Relaxed point defects in YPt (P63/mmc)

Each is one defect in a periodic cell, named by the atoms that it adds and removes. Nearby atoms may have rearranged, and its site needn't be the most stable one. Unless it was free, the lattice is the bulk crystal's, which may come from another functional.

One Y vacancy (Pt24Y23), relaxed in r2SCAN:
47
Lattice="8.7439 0 -5.6746 -4.3719 7.5724 -5.6746 4.3719 7.5724 5.6746" pbc="T T T"
Pt 4.372 7.497 -8.581
Pt 6.573 3.753 -8.484
Y 2.239 8.869 -7.207
Y 6.501 8.863 -7.207
Y 4.397 5.063 -7.093
Pt 0.009 7.59 -5.696
Pt 4.351 7.602 -5.702
Pt 8.724 7.572 -5.696
Pt 6.543 11.326 -5.702
Pt 6.492 3.824 -5.606
Pt 8.744 15.069 -5.606
Y 2.163 6.324 -4.256
Y 6.527 6.381 -4.267
Y 0.077 10.088 -4.267
Y 4.372 10.097 -4.275
Y 8.744 10.07 -4.256
Y 6.512 13.82 -4.267
Y 4.295 2.516 -4.245
Y -2.14 6.248 -4.245
Pt 6.493 3.824 -2.906
Pt 4.363 0.017 -2.816
Pt 2.15 3.789 -2.81
Pt -0.011 7.556 -2.816
Pt 4.353 7.582 -2.832
Pt 8.764 7.572 -2.816
Pt 6.559 11.338 -2.832
Pt 2.204 11.37 -2.832
Y 8.747 4.985 -1.532
Y 4.372 5.019 -1.419
Y 2.182 8.832 -1.419
Y 6.561 8.832 -1.419
Y -0.025 12.635 -1.419
Y 4.372 12.625 -1.419
Y 2.133 1.297 -1.305
Y -0.004 4.985 -1.305
Y 10.986 8.863 -1.305
Pt 6.594 3.789 -0.028
Pt 4.39 7.582 -0.006
Pt 8.754 7.556 -0.021
Pt 2.185 11.338 -0.006
Pt 6.54 11.37 -0.006
Pt 2.251 3.824 0.069
Y 6.581 6.324 1.419
Y 2.217 6.381 1.429
Y 4.372 10.097 1.438
Pt 2.252 3.824 2.768
Pt 4.393 7.602 2.865

One Pt vacancy (Pt23Y24), relaxed in r2SCAN:
47
Lattice="8.7439 0 -5.6746 -4.3719 7.5724 -5.6746 4.3719 7.5724 5.6746" pbc="T T T"
Pt 4.372 7.572 -8.443
Y 4.387 5.037 -7.057
Y 2.169 8.827 -7.057
Y 6.56 8.853 -7.057
Pt 6.593 3.732 -5.664
Pt 2.186 3.786 -5.675
Pt -0.064 7.569 -5.664
Pt 6.587 11.416 -5.664
Pt 4.372 7.572 -5.62
Y 4.395 2.506 -4.262
Y -0.027 10.086 -4.262
Y 8.748 10.125 -4.262
Y 8.751 2.469 -4.197
Y -2.237 6.332 -4.197
Y 2.158 6.307 -4.244
Y 6.575 6.288 -4.244
Y 4.383 10.123 -4.244
Y 6.602 13.916 -4.197
Pt 4.372 0 -2.837
Pt -2.186 3.786 -2.837
Pt 2.18 3.76 -2.849
Pt 6.577 3.768 -2.825
Pt -0.025 7.564 -2.825
Pt 4.372 7.572 -2.837
Pt 8.769 7.58 -2.849
Pt 2.166 11.377 -2.849
Pt 6.564 11.385 -2.825
Y 2.142 1.229 -1.478
Y 10.981 8.813 -1.478
Y -0.007 12.676 -1.478
Y -0.004 5.02 -1.413
Y 4.361 5.022 -1.431
Y 8.771 5.059 -1.413
Y 6.586 8.838 -1.431
Y 2.168 8.857 -1.431
Y 4.349 12.638 -1.413
Pt 4.372 7.572 -0.054
Pt 2.157 3.729 -0.01
Pt 6.558 3.786 0
Pt 0 7.572 0
Pt 8.808 7.576 -0.01
Pt 2.151 11.412 -0.01
Y 2.184 6.292 1.382
Y 6.575 6.318 1.382
Y 4.357 10.108 1.382
Pt 2.186 3.786 2.837
Pt 4.372 7.572 2.768
